Relaxed surfaces of Hf5Al3Ni (P63/mcm)

Miller indices refer to the conventional cell with roughly a = 8.3 Å, c = 5.7 Å. A slab's termination, or an adsorbate's site, needn't be the most stable one. Unless it was free, the lattice is the bulk crystal's, which may come from another functional.

A (11-22) slab (30 Al, 50 Hf and 10 Ni atoms, net moment 5.5 μB), relaxed in r2SCAN with the first 24 atoms held:
90
Lattice="10.0594 0 0 0 14.3599 0 0 0 25.6939" pbc="T T F"
Hf 5.122 5.292 11.056
Hf 5.122 9.068 11.056
Al 10.013 7.18 11.151
Al 3.463 0 12.195
Hf 8.354 1.888 12.29
Hf 8.354 12.472 12.29
Al 2.895 4.389 12.586
Al 2.895 9.971 12.586
Ni 0 0 12.847
Hf 5.03 2.393 12.847
Hf 0 4.787 12.847
Ni 5.03 7.18 12.847
Hf 7.633 7.18 12.786
Hf 0 9.573 12.847
Hf 5.03 11.967 12.847
Hf 2.426 7.18 12.908
Al 7.165 4.389 13.108
Al 7.165 9.971 13.108
Hf 1.705 1.888 13.403
Hf 1.705 12.472 13.403
Al 6.596 0 13.499
Al 0.047 7.18 14.543
Hf 4.938 5.292 14.638
Hf 4.938 9.068 14.638
Al 9.897 0 7.739
Al 9.672 4.499 7.731
Al 9.672 9.861 7.731
Hf 5.429 1.734 7.895
Hf 5.429 12.626 7.895
Ni 1.74 7.18 8.099
Hf 1.578 2.313 8.186
Al 3.897 4.278 8.2
Hf 6.664 4.791 8.24
Hf 6.664 9.569 8.24
Al 3.897 10.082 8.2
Hf 1.578 12.047 8.186
Ni 7.323 0 8.389
Hf 9.226 7.18 8.433
Hf 4.323 7.18 8.537
Al 3.372 0 8.647
Hf 8.548 2.15 8.793
Hf 8.548 12.21 8.793
Hf 1.608 5.232 9.743
Hf 1.608 9.128 9.743
Al 6.848 7.18 9.864
Hf 3.481 2.388 10.348
Hf 3.481 11.972 10.348
Hf 1.153 0 10.4
Al 6.342 2.841 10.36
Al 6.342 11.519 10.36
Hf 5.9 0 10.512
Ni 8.762 0 10.463
Hf 8.481 4.806 10.487
Hf 8.481 9.554 10.487
Ni 2.988 7.18 10.561
Al 0.579 2.764 10.835
Al 0.579 11.596 10.835
Al 9.481 2.764 14.859
Al 9.481 11.596 14.859
Ni 7.072 7.18 15.132
Ni 1.298 0 15.231
Hf 4.159 0 15.181
Hf 1.578 4.806 15.207
Hf 1.578 9.554 15.207
Hf 8.906 0 15.294
Hf 6.578 2.388 15.346
Al 3.717 2.841 15.334
Al 3.717 11.519 15.334
Hf 6.578 11.972 15.346
Al 3.212 7.18 15.829
Hf 8.452 5.232 15.951
Hf 8.452 9.128 15.951
Hf 1.512 2.15 16.901
Hf 1.512 12.21 16.901
Al 6.687 0 17.047
Hf 5.737 7.18 17.157
Ni 2.737 0 17.305
Hf 0.833 7.18 17.26
Hf 8.482 2.313 17.508
Al 6.162 4.278 17.494
Hf 3.395 4.791 17.453
Hf 3.395 9.569 17.453
Al 6.162 10.082 17.494
Hf 8.482 12.047 17.508
Ni 8.319 7.18 17.595
Hf 4.63 1.734 17.798
Hf 4.63 12.626 17.798
Al 0.162 0 17.955
Al 0.387 4.499 17.963
Al 0.387 9.861 17.963

A (21-31) slab (30 Al, 50 Hf and 10 Ni atoms, net moment 5.5 μB), relaxed in r2SCAN with the first 28 atoms held:
90
Lattice="10.0594 0 0 3.0363 13.76 0 0 0 26.91" pbc="T T F"
Hf 3.318 1.492 11.511
Hf 6.643 0.754 11.652
Al 8.303 5.452 11.72
Ni 4.84 6.008 12.06
Al 11.436 6.564 12.4
Hf 3.036 11.262 12.468
Hf 6.361 10.524 12.609
Hf 8.256 2.757 12.877
Al 1.092 2.326 13.08
Hf 9.771 11.473 13.19
Al 7.544 13.25 13.217
Ni 6.453 8.011 13.285
Hf 9.056 7.959 13.253
Hf 3.849 8.063 13.317
Al 5.361 2.772 13.353
Hf 3.135 4.548 13.38
Al 11.814 13.696 13.49
Hf 4.65 13.265 13.693
Hf 6.545 5.498 13.961
Hf 9.869 4.759 14.102
Al 11.529 9.458 14.17
Ni 8.066 10.014 14.51
Al 4.603 10.569 14.85
Hf 3.226 1.508 14.918
Hf 6.551 0.769 15.059
Hf 11.482 6.762 15.327
Al 4.318 6.332 15.53
Al 7.734 3.495 15.667
Hf 3.437 3.193 7.666
Al 8.109 12.557 7.704
Hf 9.941 2.858 7.823
Hf 6.652 2.956 7.82
Hf 4.898 8.213 8.135
Al 1.445 5.195 8.298
Ni 10.116 0.407 8.359
Al 7.94 8.288 8.37
Al 5.191 5.346 8.492
Hf 5.511 13.599 8.489
Hf 10.679 13.721 8.51
Al 2.127 8.72 8.63
Hf 9.925 10.538 8.632
Hf 8.129 5.164 8.913
Hf 3.052 11.505 9.023
Hf 6.353 10.568 9.066
Al 4.977 1.226 9.24
Ni 1.854 2.182 9.184
Ni 3.43 3.952 9.941
Al 8.289 2.534 10.05
Hf 10.028 7.122 9.984
Hf 3.16 6.52 10.195
Hf 8.087 12.349 10.546
Hf 6.413 7.339 10.607
Al 4.196 9.291 10.652
Al 11.034 12.18 10.746
Hf 10.107 0.557 10.863
Hf 5.835 3.888 10.854
Hf 10.83 4.006 10.858
Al 8.443 9.489 10.879
Al 5.167 12.439 10.951
Hf 11.304 9.335 11.299
Hf 12.25 12.093 15.66
Hf 9.839 1.657 15.787
Al 1.855 3.857 15.797
Al 8.585 6.621 15.85
Hf 6.404 8.505 15.849
Hf 7.124 12.13 15.834
Ni 9.643 11.691 15.911
Hf 4.82 3.576 16.052
Hf 2.923 8.821 16.536
Al 4.667 13.443 16.486
Hf 9.635 9.322 16.556
Ni 10.682 13.574 17.213
Al 4.882 0.897 17.382
Hf 6.439 5.352 17.523
Hf 9.846 4.579 17.578
Hf 4.453 10.849 17.716
Hf 2.181 2.216 18.003
Hf 3.013 5.38 17.98
Al 7.209 10.255 18.048
Hf 7.509 2.2 18.061
Al 10.916 7.291 18.104
Al 4.983 7.727 18.21
Al 11.59 10.903 18.156
Hf 8.045 7.546 18.407
Hf 9.108 12.231 18.449
Hf 12.847 13.631 18.475
Hf 6.174 12.925 18.799
Ni 9.876 2.389 18.925
Al 4.787 3.262 18.881
Ni 1.413 4.076 19.521

A (10-11) slab (18 Al, 30 Hf and 6 Ni atoms, net moment 4.6 μB), relaxed in r2SCAN with the first 18 atoms held:
54
Lattice="8.2907 0 0 4.1453 9.1655 0 0 0 27.8269" pbc="T T F"
Al 10.824 6.094 11.963
Hf 4.145 3.645 12.087
Hf 2.18 0.885 12.459
Al 5.067 0.885 12.459
Hf 8.291 7.291 12.831
Al 6.679 4.842 12.955
Hf 9.381 4.135 13.517
Ni 8.291 1.771 13.575
Hf 11.346 8.572 13.633
Al 5.757 7.864 14.194
Hf 4.145 5.416 14.319
Al 3.223 2.656 14.691
Hf 6.11 2.656 14.691
Hf 8.291 9.061 15.062
Al 9.902 6.613 15.187
Hf 7.201 5.905 15.748
Ni 8.291 3.541 15.806
Hf 1.09 1.177 15.864
Hf 8.163 9.041 7.781
Al 2.444 2.684 7.904
Al 9.181 6.393 7.914
Al 6.685 1.05 8.202
Ni 11.619 7.729 8.214
Hf 6.228 6.75 8.305
Hf 8.109 3.56 8.412
Hf 1.015 0.382 9.143
Hf 3.159 5.281 9.218
Hf 4.43 1.91 9.711
Al 5.763 4.477 9.855
Hf 10.397 8.248 10.244
Al 7.461 8.351 10.348
Hf 8.33 5.524 10.534
Al 1.695 3.033 10.557
Hf 7.18 2.458 11.166
Hf 5.144 6.991 11.278
Ni 8.251 0.274 11.539
Al 6.659 0.431 16.504
Hf 4.163 7.169 16.592
Al 5.142 4.396 16.894
Hf 2.277 4.447 17.025
Al 6.643 8.373 17.285
Hf 4.101 1.689 17.362
Ni 8.234 4.962 17.812
Hf 9.241 7.526 17.945
Hf 7.174 2.793 18.137
Hf 4.271 9.096 18.847
Al 1.691 2.298 18.885
Hf 6.246 6.214 18.956
Al 3.346 6.403 19.329
Hf 4.186 3.67 19.435
Al 5.786 0.867 19.591
Hf 9.312 5.031 19.929
Hf 7.348 9.1 19.896
Ni 9.592 7.663 20.274

A (20-21) slab (24 Al, 40 Hf and 8 Ni atoms, net moment 6.2 μB), relaxed in r2SCAN with the first 26 atoms held:
72
Lattice="8.2907 0 0 4.1453 13.4675 0 0 0 27.0652" pbc="T T F"
Al 3.223 3.615 11.297
Hf 6.11 3.615 11.297
Hf 7.201 0.198 11.375
Hf 4.145 8.506 11.55
Al 6.679 9.923 11.972
Ni 8.291 4.82 12.056
Al 5.757 13.184 12.14
Hf 4.145 1.134 12.562
Hf 9.381 9.441 12.736
Hf 2.18 6.025 12.815
Al 5.067 6.025 12.815
Hf 1.09 2.608 12.894
Hf 4.145 10.916 13.068
Al 9.902 12.333 13.491
Ni 8.291 7.23 13.574
Al 6.679 2.127 13.658
Hf 4.145 3.544 14.081
Al 3.223 8.435 14.334
Hf 6.11 8.435 14.334
Hf 7.201 11.851 14.255
Hf 7.201 5.018 14.413
Hf 4.145 13.326 14.587
Al 2.534 1.275 15.009
Ni 8.291 9.64 15.093
Al 1.612 4.537 15.177
Hf 4.145 5.954 15.599
Ni 4.784 10.894 7.65
Al 2.778 6.387 7.742
Hf 8.338 7.228 8.15
Ni 4.728 13.262 8.33
Hf 3.07 9.162 8.419
Al 7.338 12.501 8.433
Hf 10.625 12.25 8.476
Hf 7.363 1.91 8.627
Hf 4.186 3.511 8.673
Al 6.816 4.874 8.861
Al 5.799 8.597 9.122
Hf 8.419 9.859 9.419
Hf 9.61 4.765 9.491
Al 4.938 0.983 9.715
Hf 1.98 1.288 9.891
Hf 4.387 6.041 10.03
Hf 5.114 11.394 9.97
Al 10.018 7.504 10.359
Ni 8.397 2.92 10.559
Al 10.798 10.775 10.753
Hf 7.253 7.001 11.083
Hf 8.29 12.101 11.139
Al 5.135 10.77 15.825
Hf 5.139 0.699 15.9
Hf 10.597 10.943 15.884
Hf 8.287 2.362 16.023
Hf 9.308 7.484 16.013
Al 5.751 3.621 16.386
Ni 8.249 11.512 16.577
Al 6.55 6.952 16.806
Hf 3.905 8.408 17.117
Hf 6.307 13.116 17.222
Hf 3.167 3.046 17.295
Al 11.623 13.447 17.423
Hf 8.129 4.577 17.745
Hf 6.996 9.701 17.688
Al 2.44 5.875 17.906
Al 9.792 9.593 18.236
Hf 4.169 10.943 18.467
Hf 5.959 2.125 18.637
Hf 5.174 5.249 18.642
Hf 9.207 12.51 18.567
Al 0.88 1.796 18.708
Ni 3.497 1.119 18.833
Hf 8.298 7.236 18.953
Al 5.54 7.999 19.366

A (11-21) slab (24 Al, 40 Hf and 8 Ni atoms, net moment 4.7 μB), relaxed in r2SCAN with the first 28 atoms held:
72
Lattice="10.0594 0 0 -0.1901 10.0576 0 0 0 28.4076" pbc="T T F"
Al 8.209 2.1 11.782
Al 1.945 8.248 11.782
Hf 9.777 9.964 12.242
Hf 5.83 3.245 12.95
Hf 3.135 5.89 12.95
Hf 3.318 0.686 13.037
Hf 0.623 3.331 13.037
Ni 3.226 3.288 12.993
Hf 9.869 6.64 12.993
Hf 6.453 9.993 12.993
Hf 6.545 6.67 13.744
Al 8.303 4.476 14.204
Al 4.318 8.386 14.204
Al 8.588 8.752 14.577
Hf 8.256 1.579 14.669
Ni 4.84 4.932 14.669
Hf 1.423 8.284 14.669
Al 1.092 1.112 14.761
Al 5.361 1.478 15.134
Al 1.376 5.388 15.134
Hf 3.135 3.194 15.594
Hf 9.869 3.223 16.345
Hf 9.056 6.533 16.301
Ni 6.453 6.576 16.345
Hf 6.361 9.178 16.301
Hf 3.036 9.928 16.345
Hf 6.545 3.974 16.388
Hf 3.849 6.619 16.388
Al 7.876 1.467 7.586
Al 1.816 1.853 7.612
Ni 7.858 8.938 7.781
Hf 4.652 1.787 8.003
Hf 1.677 4.649 8.071
Al 4.622 4.745 8.309
Ni 10.01 0.154 8.492
Al 8.96 5.012 8.652
Al 4.897 9.1 8.674
Hf 6.715 6.86 9.02
Hf 9.975 2.422 9.641
Hf 6.715 3.203 9.552
Hf 3.05 6.813 9.569
Hf 9.827 7.709 9.566
Hf 2.41 0.013 9.657
Hf 7.473 10.015 9.861
Hf 3.175 3.228 10.316
Al 5.044 1.023 10.728
Al 0.912 5.126 10.728
Al 5.201 5.305 11.001
Hf 8.061 5.039 11.363
Hf 4.886 8.142 11.351
Al 7.813 7.891 11.537
Ni 1.64 1.645 11.563
Hf 9.67 9.93 17.127
Al 7.718 1.693 17.506
Al 1.461 7.783 17.537
Al 1.867 1.921 17.745
Hf 4.818 1.571 17.922
Hf 1.38 4.896 18.019
Al 4.277 4.392 18.124
Ni 7.909 7.958 18.205
Al 8.553 4.618 18.518
Al 4.598 8.801 18.604
Hf 6.217 6.335 18.816
Hf 9.81 2.06 19.49
Hf 3.127 6.596 19.545
Hf 9.833 6.95 19.584
Ni 9.553 9.436 19.575
Hf 1.986 9.945 19.593
Hf 7.129 9.997 19.571
Hf 6.432 3.116 19.661
Hf 2.948 2.936 20.099
Al 4.755 0.843 20.645

A (11-21) slab (24 Al, 40 Hf and 8 Ni atoms, net moment 6.7 μB), relaxed in r2SCAN with the first 28 atoms held:
72
Lattice="10.0594 0 0 -0.1901 10.0576 0 0 0 28.4076" pbc="T T F"
Al 8.209 2.1 11.782
Al 1.945 8.248 11.782
Hf 9.777 9.964 12.242
Hf 5.83 3.245 12.95
Hf 3.135 5.89 12.95
Hf 3.318 0.686 13.037
Hf 0.623 3.331 13.037
Ni 3.226 3.288 12.993
Hf 9.869 6.64 12.993
Hf 6.453 9.993 12.993
Hf 6.545 6.67 13.744
Al 8.303 4.476 14.204
Al 4.318 8.386 14.204
Al 8.588 8.752 14.577
Hf 8.256 1.579 14.669
Ni 4.84 4.932 14.669
Hf 1.423 8.284 14.669
Al 1.092 1.112 14.761
Al 5.361 1.478 15.134
Al 1.376 5.388 15.134
Hf 3.135 3.194 15.594
Hf 9.869 3.223 16.345
Hf 9.056 6.533 16.301
Ni 6.453 6.576 16.345
Hf 6.361 9.178 16.301
Hf 3.036 9.928 16.345
Hf 6.545 3.974 16.388
Hf 3.849 6.619 16.388
Al 7.876 1.467 7.587
Al 1.815 1.848 7.614
Ni 7.866 8.934 7.784
Hf 4.653 1.779 8.005
Hf 1.669 4.648 8.072
Al 4.618 4.743 8.308
Ni 10.011 0.152 8.488
Al 8.954 5.007 8.657
Al 4.891 9.095 8.679
Hf 6.714 6.858 9.019
Hf 9.972 2.416 9.64
Hf 6.71 3.2 9.555
Hf 3.045 6.808 9.573
Hf 9.827 7.704 9.566
Hf 2.41 0.007 9.657
Hf 7.468 10.015 9.859
Hf 3.172 3.224 10.311
Al 5.041 1.02 10.73
Al 0.907 5.12 10.73
Al 5.197 5.3 10.999
Hf 8.05 5.04 11.368
Hf 4.888 8.134 11.355
Al 7.813 7.891 11.536
Ni 1.638 1.645 11.559
Hf 9.635 9.905 17.16
Al 7.71 1.639 17.453
Al 1.405 7.782 17.646
Al 1.857 1.899 17.758
Hf 4.78 1.757 17.914
Hf 1.609 4.833 18.069
Al 4.497 4.565 18.327
Ni 8.831 7.623 18.56
Al 4.7 8.987 18.598
Al 8.786 4.86 18.685
Hf 6.483 6.699 18.716
Hf 9.8 2.096 19.486
Hf 7.302 9.905 19.488
Hf 6.675 3.115 19.598
Hf 3.276 6.771 19.565
Hf 2.105 9.922 19.622
Ni 9.77 9.466 19.737
Hf 2.97 2.971 20.13
Hf 0.427 6.959 20.179
Al 4.916 0.904 20.593

A (11-21) slab (24 Al, 40 Hf and 8 Ni atoms, net moment 3.9 μB), relaxed in r2SCAN with the first 26 atoms held:
72
Lattice="10.0594 0 0 -0.1901 10.0576 0 0 0 28.0348" pbc="T T F"
Hf 6.551 6.676 11.869
Ni 0 0 12.62
Hf 9.968 2.602 12.577
Hf 6.643 3.353 12.62
Hf 3.226 6.705 12.62
Hf 2.413 10.015 12.577
Hf 7.456 0.043 12.664
Hf -0.098 7.455 12.664
Hf 3.318 3.382 13.371
Al 5.076 1.188 13.831
Al 1.092 5.098 13.831
Al 5.361 5.464 14.204
Ni 1.613 1.644 14.296
Hf 8.256 4.997 14.296
Hf 4.84 8.349 14.296
Al 7.734 7.882 14.389
Al 8.209 2.1 14.761
Al 1.945 8.248 14.761
Hf 9.777 9.964 15.221
Hf 5.83 3.245 15.929
Hf 3.135 5.89 15.929
Hf 3.318 0.686 16.016
Hf 0.623 3.331 16.016
Ni 3.226 3.288 15.972
Hf 9.869 6.64 15.972
Hf 6.453 9.993 15.972
Al 8.436 8.597 7.252
Ni 5.11 5.207 7.446
Hf 8.535 1.326 7.713
Hf 1.165 8.558 7.713
Al 1.412 1.439 7.958
Ni 6.733 6.861 8.182
Al 5.776 1.748 8.305
Al 1.639 5.808 8.305
Hf 3.508 3.575 8.656
Hf 9.902 3.51 9.195
Hf 3.322 9.967 9.195
Hf 6.65 4.393 9.294
Hf 4.267 6.732 9.294
Hf 9.064 6.785 9.336
Hf 6.612 9.191 9.336
Hf 9.816 10.004 9.985
Al 7.762 1.827 10.373
Al 1.68 7.795 10.373
Al 1.976 2.014 10.63
Hf 4.83 1.746 10.986
Hf 1.654 4.862 10.986
Al 4.565 4.652 11.141
Ni 8.264 8.422 11.219
Al 8.76 4.917 11.417
Al 4.751 8.851 11.417
Hf 6.469 6.593 16.721
Al 8.333 4.484 17.133
Al 4.326 8.417 17.133
Al 8.487 8.648 17.371
Hf 8.338 1.568 17.556
Hf 1.411 8.366 17.556
Al 1.108 1.129 17.862
Ni 4.671 4.761 17.864
Al 5.47 1.442 18.239
Al 1.339 5.497 18.239
Hf 3.027 3.084 18.426
Ni 6.229 6.347 19.217
Hf 8.776 6.597 19.21
Hf 6.43 8.899 19.21
Hf 9.832 3.315 19.254
Hf 6.677 3.937 19.264
Hf 3.81 6.75 19.264
Hf 3.128 9.893 19.254
Hf 9.49 9.671 19.764
Al 7.545 1.403 20.259
Al 1.26 7.57 20.259

A (11-20) slab (18 Al, 30 Hf and 6 Ni atoms, net moment 2.8 μB), relaxed in r2SCAN with the first 21 atoms held:
54
Lattice="5.697 0 0 0 14.3599 0 0 0 27.0825" pbc="T T F"
Al 1.424 2.791 11.292
Al 1.424 11.568 11.292
Hf 4.273 7.18 11.645
Hf 1.424 0 11.86
Al 4.273 4.389 12.214
Al 4.273 9.971 12.214
Hf 1.424 5.292 12.735
Hf 1.424 9.068 12.735
Al 4.273 0 12.903
Hf 0 2.393 13.826
Hf 2.848 2.393 13.826
Ni 0 7.18 13.826
Ni 2.848 7.18 13.826
Hf 0 11.967 13.826
Hf 2.848 11.967 13.826
Al 1.424 0 14.748
Hf 4.273 5.292 14.916
Hf 4.273 9.068 14.916
Al 1.424 4.389 15.437
Al 1.424 9.971 15.437
Hf 4.273 0 15.791
Hf 4.273 0 7.801
Al 4.273 2.937 8.019
Hf 1.424 7.18 8.006
Al 4.273 11.423 8.019
Hf 1.424 2.166 8.587
Hf 1.424 12.194 8.587
Al 4.273 7.18 8.683
Ni 0.28 0 9.401
Ni 2.568 0 9.401
Hf 0.011 4.843 9.69
Hf 2.837 4.843 9.69
Hf 0.011 9.517 9.69
Hf 2.837 9.517 9.69
Hf 4.273 1.735 10.669
Al 1.424 7.18 10.696
Hf 4.273 12.625 10.669
Hf 1.424 7.18 15.991
Al 4.273 2.795 16.237
Al 4.273 11.565 16.237
Hf 1.424 1.717 16.858
Hf 1.424 12.643 16.858
Al 4.273 7.18 17.238
Hf 0.043 4.633 17.927
Hf 2.805 4.633 17.927
Hf 0.043 9.727 17.927
Hf 2.805 9.727 17.927
Ni 0.325 0 18.721
Ni 2.524 0 18.721
Hf 4.273 1.777 18.735
Hf 4.273 12.583 18.735
Al 1.424 7.18 18.787
Al 1.424 2.446 19.477
Al 1.424 11.914 19.477

A (21-30) slab (24 Al, 40 Hf and 8 Ni atoms, net moment 7 μB), relaxed in r2SCAN with the first 30 atoms held:
72
Lattice="5.697 0 0 0 21.9351 0 0 0 25.4036" pbc="T T F"
Hf 0 9.401 10.667
Hf 2.848 9.401 10.667
Al 1.424 17.147 10.817
Hf 1.424 1.648 11.049
Hf 4.273 12.453 11.19
Al 4.273 18.889 11.421
Hf 0 4.7 11.572
Hf 2.848 4.7 11.572
Hf 1.424 19.875 11.762
Al 1.424 11.665 11.872
Hf 1.424 14.513 11.903
Al 1.424 7.225 12.025
Ni 0 0 12.476
Ni 2.848 0 12.476
Al 4.273 14.71 12.928
Hf 4.273 7.422 13.049
Al 4.273 10.271 13.08
Hf 4.273 2.06 13.19
Hf 0 17.235 13.381
Hf 2.848 17.235 13.381
Al 1.424 3.046 13.531
Hf 1.424 9.482 13.763
Hf 4.273 20.287 13.903
Al 4.273 4.788 14.135
Hf 0 12.534 14.285
Hf 2.848 12.534 14.285
Hf 1.424 5.774 14.476
Hf 1.424 0.412 14.617
Al 1.424 19.499 14.586
Al 1.424 15.059 14.738
Al 4.273 21.122 7.559
Al 4.273 16.576 7.753
Hf 1.424 16.322 7.878
Hf 4.273 8.201 8.021
Hf 2.905 1.665 8.15
Hf 5.641 1.665 8.15
Al 1.424 9.421 8.164
Hf 4.273 13.727 8.161
Hf 4.273 4.756 8.594
Al 4.273 10.983 8.718
Hf 2.868 18.865 8.93
Hf 5.677 18.865 8.93
Al 1.424 3.97 9.081
Hf 1.424 6.801 9.169
Al 1.424 21.377 9.241
Hf 1.424 12.347 9.258
Ni 0.271 14.774 9.462
Ni 2.578 14.774 9.462
Al 4.273 6.872 10.326
Al 4.273 2.513 10.431
Hf 4.273 21.615 10.351
Hf 4.273 16.15 10.635
Ni 3.123 7.258 15.477
Ni 5.422 7.258 15.477
Al 4.273 0.584 15.686
Hf 4.273 9.642 15.707
Hf 4.273 15.157 15.821
Al 4.273 17.994 15.947
Hf 0.026 3.087 16.035
Hf 2.822 3.087 16.035
Al 1.424 11.004 16.277
Hf 1.424 17.183 16.498
Hf 1.424 8.223 16.828
Al 4.273 12.482 16.787
Hf 0.047 20.343 16.852
Hf 2.802 20.343 16.852
Hf 4.273 5.654 17.021
Hf 1.424 13.944 17.166
Al 1.424 5.322 17.342
Al 1.424 0.865 17.428
Ni 3.052 15.825 17.908
Ni 5.494 15.825 17.908

A (11-20) slab (18 Al, 30 Hf and 6 Ni atoms, net moment 3.7 μB), relaxed in r2SCAN with the first 20 atoms held:
54
Lattice="5.697 0 0 0 14.3599 0 0 0 27.2209" pbc="T T F"
Hf 4.273 0 11.43
Hf 1.424 7.18 11.645
Al 4.273 2.791 11.999
Al 4.273 11.568 11.999
Hf 1.424 1.888 12.52
Hf 1.424 12.472 12.52
Al 4.273 7.18 12.688
Ni 0 0 13.61
Ni 2.848 0 13.61
Hf 0 4.787 13.61
Hf 2.848 4.787 13.61
Hf 0 9.573 13.61
Hf 2.848 9.573 13.61
Al 1.424 7.18 14.533
Hf 4.273 1.888 14.701
Hf 4.273 12.472 14.701
Al 1.424 2.791 15.222
Al 1.424 11.568 15.222
Hf 4.273 7.18 15.576
Hf 1.424 0 15.791
Hf 1.424 0 7.791
Al 4.273 4.698 7.978
Al 4.273 9.662 7.978
Al 4.273 0 8.484
Hf 1.424 5.399 8.675
Ni 3.173 7.18 8.731
Ni 5.372 7.18 8.731
Hf 1.424 8.961 8.675
Hf 0.003 2.429 9.446
Hf 2.846 2.429 9.446
Hf 0.003 11.931 9.446
Hf 2.846 11.931 9.446
Al 1.424 0 10.458
Hf 4.273 5.45 10.584
Hf 4.273 8.91 10.584
Al 1.424 4.364 11.176
Al 1.424 9.996 11.176
Al 4.273 4.364 16.045
Al 4.273 9.996 16.045
Hf 1.424 5.45 16.637
Hf 1.424 8.91 16.637
Al 4.273 0 16.763
Hf 2.851 2.429 17.775
Hf 5.694 2.429 17.775
Hf 2.851 11.931 17.775
Hf 5.694 11.931 17.775
Hf 4.273 5.399 18.546
Ni 0.325 7.18 18.489
Ni 2.524 7.18 18.489
Hf 4.273 8.961 18.546
Al 1.424 0 18.737
Al 1.424 4.698 19.243
Al 1.424 9.662 19.243
Hf 4.273 0 19.43

A (21-30) slab (24 Al, 40 Hf and 8 Ni atoms, net moment 2.4 μB), relaxed in r2SCAN with the first 28 atoms held:
72
Lattice="5.697 0 0 0 21.9351 0 0 0 25.8551" pbc="T T F"
Hf 4.273 9.894 10.927
Hf 0 3.134 11.118
Hf 2.848 3.134 11.118
Al 1.424 10.88 11.269
Hf 1.424 17.316 11.5
Hf 4.273 6.186 11.641
Al 4.273 12.622 11.872
Hf 0 20.368 12.023
Hf 2.848 20.368 12.023
Hf 1.424 13.608 12.214
Al 1.424 5.397 12.324
Hf 1.424 8.246 12.355
Al 1.424 0.958 12.476
Ni 0 15.668 12.928
Ni 2.848 15.668 12.928
Al 4.273 8.443 13.379
Hf 4.273 1.155 13.5
Al 4.273 4.003 13.531
Hf 4.273 17.728 13.641
Hf 0 10.968 13.832
Hf 2.848 10.968 13.832
Al 1.424 18.714 13.983
Hf 1.424 3.215 14.214
Hf 4.273 14.02 14.355
Al 4.273 20.456 14.586
Hf 0 6.267 14.737
Hf 2.848 6.267 14.737
Hf 1.424 21.442 14.928
Ni 2.648 21.822 7.578
Al 3.742 10.211 7.878
Al 3.855 14.828 8.037
Hf 4.142 1.818 8.391
Hf 0.831 10.099 8.413
Al 1.388 3.124 8.609
Hf 5.666 17.142 8.619
Hf 2.906 17.446 8.553
Hf 4.256 7.487 8.657
Hf 4.202 20.437 8.999
Al 4.276 4.688 9.15
Hf 2.798 12.379 9.329
Hf 5.622 12.82 9.418
Al 1.356 19.613 9.501
Hf 1.485 0.504 9.647
Hf 1.456 5.983 9.68
Ni 2.465 8.744 9.686
Al 1.662 15.081 9.713
Ni 0.264 8.24 10.105
Al 4.283 0.613 10.785
Hf 4.416 15.332 10.816
Al 4.313 18.175 10.859
Al 1.464 13.161 14.996
Hf 1.568 16.004 15.04
Al 1.435 8.788 15.07
Ni 3.113 1.161 15.75
Al 4.511 16.255 16.142
Ni 5.314 0.657 16.169
Hf 4.305 3.418 16.175
Hf 4.334 8.897 16.208
Al 4.205 11.723 16.354
Hf 2.773 18.516 16.437
Hf 5.647 18.957 16.526
Al 1.428 4.712 16.705
Hf 1.354 10.899 16.856
Hf 1.408 1.914 17.198
Al 4.237 6.277 17.246
Hf 2.818 14.193 17.236
Hf 0.058 13.89 17.302
Hf 3.68 21.237 17.442
Hf 1.294 7.582 17.464
Al 1.007 16.507 17.818
Al 0.894 21.125 17.977
Ni 5.496 9.514 18.277

A (10-12) slab (24 Al, 40 Hf and 8 Ni atoms, net moment 5 μB), relaxed in r2SCAN with the first 28 atoms held:
72
Lattice="8.2907 0 0 0 15.4487 0 0 0 25.5909" pbc="T T F"
Hf 5.235 6.494 10.844
Hf 7.201 14.219 10.844
Al 2.534 5.655 11.177
Al 1.612 13.379 11.177
Ni 0 1.05 11.472
Ni 4.145 8.775 11.472
Al 6.679 4.17 11.766
Al 5.757 11.895 11.766
Hf 1.09 3.331 12.099
Hf 3.055 11.055 12.099
Hf 0 6.55 12.354
Hf 4.145 14.274 12.354
Al 3.223 1.576 12.795
Hf 6.11 1.576 12.795
Al 0.922 9.3 12.795
Hf 6.326 9.3 12.795
Hf 4.145 4.326 13.237
Hf 0 12.05 13.237
Hf 3.055 7.545 13.492
Hf 1.09 15.269 13.492
Al 5.757 6.705 13.825
Al 6.679 14.43 13.825
Ni 0 2.101 14.119
Ni 4.145 9.825 14.119
Al 1.612 5.221 14.414
Al 2.534 12.945 14.414
Hf 7.201 4.381 14.747
Hf 5.235 12.105 14.747
Al 3.435 14.996 7.731
Hf 6.413 15.014 7.817
Hf 4.343 2.177 7.951
Ni 0.761 0.612 8.069
Hf 8.206 9.437 8.12
Al 6.687 12.202 8.407
Hf 0.953 13.503 8.447
Hf 3.337 5.727 8.514
Al 5.905 4.585 8.626
Ni 6.07 7.15 8.615
Al 1.699 3.245 8.913
Al 2.455 10.806 8.928
Hf 7.305 2.118 9.465
Hf 0.114 5.669 9.5
Hf 5.215 9.782 9.49
Hf 4.156 12.985 9.594
Al 5.013 0.448 10.112
Hf 2.088 0.584 10.151
Hf 2.024 8.224 10.151
Al 7.446 8.251 10.383
Hf 4.157 3.297 10.522
Hf 8.28 11.012 10.473
Hf 8.279 7.579 15.069
Hf 4.156 15.312 15.118
Al 4.99 2.624 15.208
Hf 2.122 2.652 15.44
Hf 2.057 10.291 15.439
Al 7.423 10.428 15.479
Hf 8.28 13.34 15.997
Hf 7.221 1.094 16.101
Hf 4.031 5.207 16.091
Hf 5.131 8.758 16.126
Al 1.69 0.07 16.663
Al 2.446 7.631 16.678
Ni 6.366 3.726 16.976
Al 6.531 6.291 16.965
Hf 0.808 5.149 17.077
Hf 3.193 12.821 17.144
Al 5.749 14.122 17.184
Hf 4.23 1.439 17.471
Ni 3.384 10.263 17.522
Hf 8.093 8.699 17.64
Hf 6.023 11.311 17.774
Al 0.71 11.328 17.86
